Relaxed structures from a DFT study of these cases:
- RuO4 adsorbed on a full inhibitor layer of CF3COOH (bound by CF3COOH → C2O2F3* + ½ H2; 6.3 per nm²) on bare Ru(0001)
- the reaction RuO4 → RuO3* + O* at a full inhibitor layer of CF3COOH (bound by CF3COOH → C2O2F3* + ½ H2; 6.3 per nm²) on bare Ru(0001)
- the reaction RuO4 → RuO4* (between the inhibitors) at a full inhibitor layer of CF3COOH (bound by CF3COOH → C2O2F3* + ½ H2; 6.3 per nm²) on bare Ru(0001)
- RuO4 adsorbed on a full inhibitor layer of CF3COOH (bound by CF3COOH → C2O2F3* + ½ H2; 6.3 per nm²), less one molecule per cell, on bare Ru(0001)
- the reaction RuO4 → RuO3* + O* at a full inhibitor layer of CF3COOH (bound by CF3COOH → C2O2F3* + ½ H2; 6.3 per nm²), less one molecule per cell, on bare Ru(0001)
- the reaction RuO4 → RuO4* (between the inhibitors) at a full inhibitor layer of CF3COOH (bound by CF3COOH → C2O2F3* + ½ H2; 6.3 per nm²), less one molecule per cell, on bare Ru(0001)

They can include metastable forms and reference structures, such as a clean host or a free molecule. Learned potentials proposed many of the starting structures, and made any amorphous part.

A slab (C18F27O22Ru101), relaxed in r2SCAN+rVV10 with the first 50 atoms held:
168
Lattice="13.485 0 0 -6.7425 11.6784 0 0 0 27.5" pbc="T T F"
Ru 0 1.557 6
Ru 2.697 1.557 6
Ru 5.394 1.557 6
Ru 8.091 1.557 6
Ru 10.788 1.557 6
Ru -1.349 3.893 6
Ru 1.348 3.893 6
Ru 4.045 3.893 6
Ru 6.742 3.893 6
Ru 9.439 3.893 6
Ru -2.697 6.229 6
Ru 0 6.229 6
Ru 2.697 6.229 6
Ru 5.394 6.229 6
Ru 8.091 6.229 6
Ru -4.046 8.564 6
Ru -1.349 8.564 6
Ru 1.348 8.564 6
Ru 4.045 8.564 6
Ru 6.742 8.564 6
Ru -5.394 10.9 6
Ru -2.697 10.9 6
Ru 0 10.9 6
Ru 2.697 10.9 6
Ru 5.394 10.9 6
Ru 1.348 0.779 8.126
Ru 4.045 0.779 8.126
Ru 6.742 0.779 8.126
Ru 9.439 0.779 8.126
Ru 12.136 0.779 8.126
Ru 0 3.114 8.126
Ru 2.697 3.114 8.126
Ru 5.394 3.114 8.126
Ru 8.091 3.114 8.126
Ru 10.788 3.114 8.126
Ru -1.349 5.45 8.126
Ru 1.348 5.45 8.126
Ru 4.045 5.45 8.126
Ru 6.742 5.45 8.126
Ru 9.439 5.45 8.126
Ru -2.697 7.786 8.126
Ru 0 7.786 8.126
Ru 2.697 7.786 8.126
Ru 5.394 7.786 8.126
Ru 8.091 7.786 8.126
Ru -4.046 10.121 8.126
Ru -1.349 10.121 8.126
Ru 1.348 10.121 8.126
Ru 4.045 10.121 8.126
Ru 6.742 10.121 8.126
Ru 8.088 1.555 10.249
Ru 9.44 3.898 10.25
Ru 5.39 6.217 10.25
Ru 4.04 8.568 10.24
Ru -2.698 10.9 10.242
Ru 2.697 10.901 10.249
Ru 0.003 1.557 10.251
Ru 2.69 1.556 10.262
Ru 5.396 1.551 10.252
Ru 10.784 1.558 10.254
Ru -1.343 3.892 10.263
Ru 1.351 3.889 10.268
Ru 4.039 3.897 10.259
Ru 6.748 3.89 10.251
Ru -2.696 6.24 10.27
Ru 0.004 6.225 10.264
Ru 2.697 6.225 10.263
Ru 8.089 6.224 10.26
Ru -4.048 8.559 10.264
Ru -1.349 8.553 10.262
Ru 1.35 8.566 10.261
Ru 6.747 8.564 10.251
Ru -5.4 10.903 10.257
Ru 0.008 10.906 10.256
Ru 5.392 10.898 10.251
Ru 5.387 7.814 12.247
Ru 1.314 0.761 12.318
Ru 4.053 0.771 12.284
Ru 6.76 0.793 12.316
Ru 9.479 0.766 12.268
Ru 12.084 0.789 12.268
Ru -0.005 3.107 12.327
Ru 2.742 3.085 12.32
Ru 5.406 3.13 12.257
Ru 8.112 3.09 12.305
Ru 10.795 3.069 12.269
Ru 1.341 5.425 12.309
Ru 6.741 5.449 12.3
Ru 9.461 5.44 12.298
Ru -1.377 5.456 12.311
Ru 4.054 5.471 12.324
Ru -2.704 7.83 12.339
Ru 0.006 7.798 12.306
Ru 2.723 7.785 12.294
Ru 8.06 7.767 12.305
Ru -4.038 10.117 12.277
Ru -1.346 10.139 12.252
Ru 1.352 10.115 12.314
Ru 4.052 10.144 12.278
Ru 6.713 10.131 12.295
O 4.103 0.885 14.346
O -3.977 10.04 14.322
O 1.055 0.587 14.4
O 6.993 0.926 14.398
O 3.107 2.9 14.41
O 8.156 2.855 14.384
O 0.196 3.254 14.398
O 1.271 5.233 14.372
O 9.644 5.31 14.371
O -1.597 5.391 14.395
O 6.828 5.578 14.37
O 4.064 5.761 14.416
O 7.854 7.582 14.39
O 2.905 7.69 14.357
O 0.065 7.99 14.371
O 1.196 9.941 14.384
O 6.615 10.344 14.36
O -2.783 8.141 14.473
C 7.689 1.823 14.93
C 3.738 1.938 14.919
C 0.782 4.221 14.934
C -2.72 5.218 14.926
C 7.369 6.554 14.932
C 3.524 6.76 14.938
C 0.6 8.977 14.926
C -6.376 11.355 14.921
C -3.388 9.127 14.952
F 12.481 0.817 16.417
C 8.129 1.622 16.399
F 9.474 1.638 16.413
C 4.196 2.088 16.394
C -2.704 4.74 16.399
C 6.712 11.558 16.399
F -1.88 3.684 16.475
C 0.984 4.189 16.467
C 7.442 6.524 16.474
C 3.644 6.977 16.464
C 0.415 9.094 16.453
C -3.476 9.354 16.482
F 4.727 3.304 16.562
F 5.134 1.187 16.682
F 2.282 4.37 16.737
F 4.182 8.187 16.675
F -0.533 10.025 16.66
F 9.581 4.343 16.793
F -3.028 10.579 16.772
F 7.726 0.464 16.891
F 8.704 6.729 16.866
F -4.764 9.314 16.851
F 6.222 10.449 16.937
F 0.606 3.033 16.994
F 0.306 5.181 17.044
F 7.024 5.367 16.962
F 4.4 6.055 17.04
F 2.436 6.963 17.026
F 6.695 7.51 16.977
F 0.001 7.956 16.992
F 0.992 0.31 17.123
F 1.533 9.492 17.05
F 3.183 1.923 17.239
F 7.673 2.604 17.174
F -2.268 5.695 17.213
F -2.79 8.46 17.173
O 3.572 11.337 18.427
O 10.623 2.334 18.99
O 12.694 0.582 19.449
Ru 11.022 0.772 19.474
O 10.45 0.509 21.034

A slab (C18F27O22Ru101), relaxed in r2SCAN+rVV10 with the first 50 atoms held:
168
Lattice="13.485 0 0 -6.7425 11.6784 0 0 0 27.5" pbc="T T F"
Ru 0 1.557 6
Ru 2.697 1.557 6
Ru 5.394 1.557 6
Ru 8.091 1.557 6
Ru 10.788 1.557 6
Ru -1.349 3.893 6
Ru 1.348 3.893 6
Ru 4.045 3.893 6
Ru 6.742 3.893 6
Ru 9.439 3.893 6
Ru -2.697 6.229 6
Ru 0 6.229 6
Ru 2.697 6.229 6
Ru 5.394 6.229 6
Ru 8.091 6.229 6
Ru -4.046 8.564 6
Ru -1.349 8.564 6
Ru 1.348 8.564 6
Ru 4.045 8.564 6
Ru 6.742 8.564 6
Ru -5.394 10.9 6
Ru -2.697 10.9 6
Ru 0 10.9 6
Ru 2.697 10.9 6
Ru 5.394 10.9 6
Ru 1.348 0.779 8.126
Ru 4.045 0.779 8.126
Ru 6.742 0.779 8.126
Ru 9.439 0.779 8.126
Ru 12.136 0.779 8.126
Ru 0 3.114 8.126
Ru 2.697 3.114 8.126
Ru 5.394 3.114 8.126
Ru 8.091 3.114 8.126
Ru 10.788 3.114 8.126
Ru -1.349 5.45 8.126
Ru 1.348 5.45 8.126
Ru 4.045 5.45 8.126
Ru 6.742 5.45 8.126
Ru 9.439 5.45 8.126
Ru -2.697 7.786 8.126
Ru 0 7.786 8.126
Ru 2.697 7.786 8.126
Ru 5.394 7.786 8.126
Ru 8.091 7.786 8.126
Ru -4.046 10.121 8.126
Ru -1.349 10.121 8.126
Ru 1.348 10.121 8.126
Ru 4.045 10.121 8.126
Ru 6.742 10.121 8.126
Ru 10.784 1.548 10.24
Ru 8.075 1.56 10.224
Ru 9.448 3.901 10.233
Ru 4.036 8.568 10.246
Ru 6.743 8.567 10.238
Ru 0.009 10.908 10.243
Ru 2.702 10.896 10.23
Ru 5.399 10.895 10.235
Ru 0.009 1.562 10.263
Ru 2.698 1.556 10.271
Ru 5.388 1.558 10.264
Ru -1.333 3.898 10.26
Ru 1.354 3.894 10.269
Ru 4.047 3.893 10.261
Ru 6.742 3.902 10.272
Ru -2.691 6.233 10.254
Ru -0.003 6.234 10.278
Ru 2.692 6.229 10.26
Ru 5.395 6.216 10.254
Ru 8.081 6.227 10.252
Ru -4.043 8.567 10.251
Ru -1.337 8.556 10.258
Ru 1.349 8.558 10.266
Ru -5.387 10.903 10.263
Ru -2.699 10.905 10.254
Ru 5.394 7.81 12.248
Ru -1.328 10.147 12.249
Ru 1.331 0.744 12.331
Ru 4.042 0.776 12.311
Ru 6.723 0.788 12.309
Ru 9.374 0.825 12.338
Ru 12.148 0.803 12.302
Ru 0.015 3.125 12.328
Ru 2.724 3.091 12.315
Ru 5.436 3.12 12.312
Ru 8.142 3.111 12.26
Ru 10.766 3.085 12.275
Ru -1.404 5.441 12.325
Ru 1.329 5.44 12.304
Ru 9.443 5.45 12.266
Ru 4.04 5.455 12.292
Ru 6.744 5.486 12.333
Ru -2.691 7.802 12.282
Ru 2.722 7.766 12.317
Ru 8.077 7.785 12.269
Ru -4.015 10.102 12.309
Ru 1.343 10.142 12.269
Ru 4.057 10.115 12.34
Ru 6.754 10.118 12.284
Ru 0.011 7.823 12.355
O 9.711 2.174 13.824
O 12.013 1.013 14.204
O 3.953 10.355 14.189
O 1.197 5.296 14.344
O 9.508 5.267 14.317
O 4.003 5.574 14.344
O 7.963 7.718 14.315
O -2.708 7.946 14.333
O 1.237 10.128 14.306
O 6.755 10.243 14.33
O 1.141 0.503 14.431
O 3.925 0.895 14.378
O 6.823 1.06 14.384
O 2.829 2.859 14.393
O 5.781 3.058 14.377
O 0.119 3.32 14.416
O -1.737 5.28 14.441
O 2.976 7.577 14.397
O -3.777 9.926 14.396
O 6.782 5.811 14.457
O 0.154 8.168 14.502
Ru 10.34 0.434 14.72
C 3.316 1.839 14.935
C 6.404 2.114 14.923
C 0.63 4.336 14.931
C -2.882 5.102 14.911
C 3.537 6.581 14.923
C 7.401 6.783 14.939
C -3.157 8.966 14.909
C -6.32 11.273 14.92
C 0.757 9.164 14.96
O 9.753 0.361 16.267
F 10.972 3.237 16.266
C 10.47 4.483 16.326
C 6.73 2.258 16.43
C 3.783 6.651 16.448
C -2.75 9.112 16.388
F -1.793 10.059 16.409
C 6.716 11.373 16.409
C 3.156 1.748 16.47
C 0.624 4.521 16.466
C 7.573 6.957 16.468
C 1.032 9.351 16.478
F 8.041 2.116 16.605
F 5.721 10.512 16.636
F -0.469 0.915 16.703
F 9.197 4.388 16.687
F 8.891 6.922 16.743
F 4.622 7.679 16.666
F 2.356 9.33 16.668
F 1.879 1.905 16.804
F 0.15 5.732 16.76
F 7.136 8.161 16.839
F 3.564 0.572 16.927
F 6.37 3.444 16.896
F 1.885 4.456 16.909
F 4.348 5.539 16.892
F -2.234 7.99 16.87
F 0.602 10.549 16.877
F 6.116 1.298 17.125
F 3.865 2.716 17.055
F -0.093 3.606 17.096
F 2.667 6.87 17.129
F -2.36 5.173 17.249
F 6.965 6.026 17.174
F 0.463 8.413 17.219
F -3.749 9.506 17.16
F -5.761 11.072 17.226

A slab (C18F27O22Ru101), relaxed in r2SCAN+rVV10 with the first 50 atoms held:
168
Lattice="13.485 0 0 -6.7425 11.6784 0 0 0 27.5" pbc="T T F"
Ru 0 1.557 6
Ru 2.697 1.557 6
Ru 5.394 1.557 6
Ru 8.091 1.557 6
Ru 10.788 1.557 6
Ru -1.349 3.893 6
Ru 1.348 3.893 6
Ru 4.045 3.893 6
Ru 6.742 3.893 6
Ru 9.439 3.893 6
Ru -2.697 6.229 6
Ru 0 6.229 6
Ru 2.697 6.229 6
Ru 5.394 6.229 6
Ru 8.091 6.229 6
Ru -4.046 8.564 6
Ru -1.349 8.564 6
Ru 1.348 8.564 6
Ru 4.045 8.564 6
Ru 6.742 8.564 6
Ru -5.394 10.9 6
Ru -2.697 10.9 6
Ru 0 10.9 6
Ru 2.697 10.9 6
Ru 5.394 10.9 6
Ru 1.348 0.779 8.126
Ru 4.045 0.779 8.126
Ru 6.742 0.779 8.126
Ru 9.439 0.779 8.126
Ru 12.136 0.779 8.126
Ru 0 3.114 8.126
Ru 2.697 3.114 8.126
Ru 5.394 3.114 8.126
Ru 8.091 3.114 8.126
Ru 10.788 3.114 8.126
Ru -1.349 5.45 8.126
Ru 1.348 5.45 8.126
Ru 4.045 5.45 8.126
Ru 6.742 5.45 8.126
Ru 9.439 5.45 8.126
Ru -2.697 7.786 8.126
Ru 0 7.786 8.126
Ru 2.697 7.786 8.126
Ru 5.394 7.786 8.126
Ru 8.091 7.786 8.126
Ru -4.046 10.121 8.126
Ru -1.349 10.121 8.126
Ru 1.348 10.121 8.126
Ru 4.045 10.121 8.126
Ru 6.742 10.121 8.126
Ru 8.082 1.551 10.236
Ru 6.732 3.902 10.243
Ru 9.443 3.9 10.225
Ru 8.079 6.227 10.25
Ru 4.033 8.562 10.24
Ru 6.741 8.569 10.235
Ru 0.009 10.909 10.246
Ru 2.697 10.912 10.231
Ru 5.384 10.897 10.245
Ru 0.006 1.556 10.261
Ru 2.7 1.554 10.271
Ru 5.394 1.557 10.27
Ru 10.787 1.552 10.252
Ru -1.328 3.895 10.251
Ru 1.354 3.889 10.267
Ru 4.047 3.888 10.258
Ru -2.687 6.232 10.252
Ru -0.001 6.236 10.277
Ru 2.691 6.224 10.26
Ru 5.394 6.218 10.254
Ru -4.042 8.567 10.25
Ru -1.336 8.556 10.259
Ru 1.349 8.559 10.267
Ru -5.382 10.903 10.261
Ru -2.696 10.903 10.254
Ru 5.392 7.797 12.248
Ru 1.329 0.748 12.328
Ru 4.049 0.776 12.315
Ru 6.731 0.776 12.324
Ru 12.143 0.793 12.313
Ru 0.002 3.115 12.322
Ru 2.727 3.087 12.314
Ru 5.462 3.115 12.312
Ru 8.17 3.1 12.264
Ru 10.747 3.1 12.275
Ru -1.4 5.44 12.324
Ru 1.322 5.424 12.304
Ru 4.043 5.444 12.29
Ru 6.749 5.472 12.325
Ru 9.443 5.465 12.26
Ru 2.716 7.743 12.313
Ru -2.692 7.801 12.282
Ru 8.073 7.784 12.267
Ru -4.01 10.105 12.306
Ru -1.326 10.145 12.253
Ru 1.353 10.129 12.273
Ru 4.036 10.07 12.308
Ru 6.771 10.123 12.278
Ru 9.424 0.847 12.439
Ru 0.008 7.825 12.354
O 9.436 2.452 13.694
O 11.933 0.867 14.236
O 4.235 9.859 14.221
O 1.175 5.261 14.344
O 9.507 5.326 14.306
O 4.011 5.558 14.341
O 7.949 7.711 14.312
O -2.713 7.941 14.332
O 1.361 10.056 14.314
O 6.841 10.236 14.331
O 1.134 0.543 14.426
O 3.922 0.9 14.382
O 6.809 1.024 14.4
O 2.832 2.867 14.393
O 5.809 3.042 14.375
O 0.093 3.287 14.409
O -1.742 5.259 14.433
O 6.782 5.793 14.444
O 2.893 7.509 14.399
O -3.765 9.929 14.392
O 0.12 8.195 14.505
Ru 3.701 11.556 14.61
C 3.31 1.844 14.937
C 6.41 2.088 14.933
C 0.6 4.305 14.928
C -2.894 5.104 14.898
C 3.496 6.541 14.923
C 7.389 6.769 14.931
C -3.16 8.96 14.908
C -6.289 11.286 14.918
C 0.79 9.14 14.969
O 9.464 0.363 15.848
F 10.927 3.207 16.215
C 10.431 4.448 16.294
C 3.737 6.615 16.448
C -2.781 9.093 16.396
F -1.83 10.043 16.45
C 6.718 11.385 16.401
C 3.124 1.742 16.469
C 6.689 2.232 16.454
C 0.575 4.497 16.462
C 7.54 6.938 16.463
C 1.019 9.333 16.494
F 9.149 4.357 16.624
F 5.706 10.527 16.601
F -0.469 0.923 16.693
F 7.983 2.099 16.706
F 0.093 5.709 16.742
F 4.581 7.64 16.663
F 2.338 9.324 16.727
F 1.84 1.901 16.779
F 8.851 6.899 16.76
F 7.097 8.141 16.83
F 3.515 0.559 16.923
F 6.296 3.417 16.9
F 1.83 4.441 16.922
F 4.294 5.504 16.901
F -2.271 7.967 16.875
F 0.566 10.527 16.875
F 6.041 1.267 17.114
F 3.819 2.702 17.079
F -0.146 3.584 17.088
F 2.62 6.847 17.122
F -2.417 5.118 17.246
F 6.917 6.005 17.154
F 0.435 8.393 17.218
F -3.799 9.474 17.151
F -5.786 11.066 17.241
